Relaxed structures from a DFT study of the aqueous cleavage of the Si-Ge bond of SiH(OH)2-GeH3 (a cluster model of SiGe) by OH⁻; 3 further explicit waters

They can include metastable forms and fragments. Learned potentials proposed many of the starting structures.

The reactants' complex (1 Ge, 13 H, 6 O and 1 Si atoms, charge -1, singlet), relaxed in B3LYP-D4 in a continuum of water:
21
pbc="F F F"
O 1.439 1.721 -0.183
Si 1.144 0.799 1.177
O -0.407 0.621 1.522
Ge 2.221 -1.339 0.864
O -2.166 1.898 0.029
O -1.544 -1.573 0.667
O -0.484 1.28 -2.099
O -0.67 -1.485 -1.912
H 0.827 1.556 -0.945
H 1.915 1.521 2.236
H -1.498 1.463 0.647
H 1.849 -2.38 1.953
H 3.77 -1.237 0.899
H 1.888 -2.019 -0.49
H -2.155 2.838 0.263
H -2.501 -1.436 0.729
H -1.128 -0.724 1.03
H -1.173 1.561 -1.452
H -0.552 0.295 -2.104
H -1.015 -1.553 -0.982
H 0.242 -1.808 -1.849

The products' complex (1 Ge, 13 H, 6 O and 1 Si atoms, charge -1, singlet), relaxed in B3LYP-D4 in a continuum of water:
21
pbc="F F F"
O 0.736 1.342 2.271
Si -0.743 1.303 1.488
O -1.222 -0.165 1.106
Ge 2.271 -0.761 -0.845
O 0.038 -2.273 2.078
O -1.601 -1.092 -1.278
O -0.622 2.322 0.184
O -1.379 1.402 -2.294
H 1.458 0.85 1.85
H -1.612 1.984 2.482
H -0.431 -1.458 1.722
H 3.641 -0.824 -1.545
H 1.43 -1.981 -1.259
H 1.544 0.531 -1.244
H 2.482 -0.784 0.68
H -0.807 -1.602 -1.497
H -1.498 0.451 -2.028
H 0.937 -2.203 1.725
H -2.262 1.704 -2.557
H -0.923 2 -0.701
H -1.438 -0.745 -0.336

An intermediate (1 Ge, 13 H, 6 O and 1 Si atoms, charge -1, singlet), relaxed in B3LYP-D4 in a continuum of water:
21
pbc="F F F"
O 1.803 -0.458 1.243
Si 0.161 0.026 1.379
O -0.205 1.373 2.359
Ge -1.563 -1.17 0.162
O 0.706 0.143 -2.523
O 0.383 1.122 -0.021
O 2.609 -1.494 -1.219
O -1.869 2.456 -0.82
H 2.052 -1.08 1.941
H -0.064 -0.957 2.566
H -0.362 1.114 3.278
H -2.88 -1.211 0.992
H -1.174 -2.671 0.021
H -2.006 -0.736 -1.268
H -0.113 -0.334 -2.723
H 1.075 1.789 0.115
H 0.555 0.516 -1.614
H 1.989 -1.014 -1.809
H 2.37 -1.151 -0.328
H -1.055 1.98 -0.517
H -2.414 1.759 -1.214

An intermediate (1 Ge, 13 H, 6 O and 1 Si atoms, charge -1, singlet), relaxed in B3LYP-D4 in a continuum of water:
21
pbc="F F F"
O 0.621 1.189 1.81
Si -1.009 1.178 1.596
O -1.493 -0.351 1.2
Ge 2.134 -0.453 -0.769
O 0.395 -2.216 1.681
O -1.468 -1.025 -1.537
O -1.542 2.204 0.442
O -0.785 1.599 -2.075
H 1.165 0.654 1.173
H -1.605 1.641 2.86
H -0.882 -1.087 1.477
H 3.593 -0.814 -1.304
H 1.369 -1.446 -1.769
H 1.953 0.83 -1.713
H 1.056 -1.727 1.137
H -0.568 -1.386 -1.636
H -1.073 0.655 -2.02
H 0.757 -2.195 2.581
H 0.188 1.539 -2.055
H -1.266 2.041 -0.502
H -1.541 -0.832 -0.575
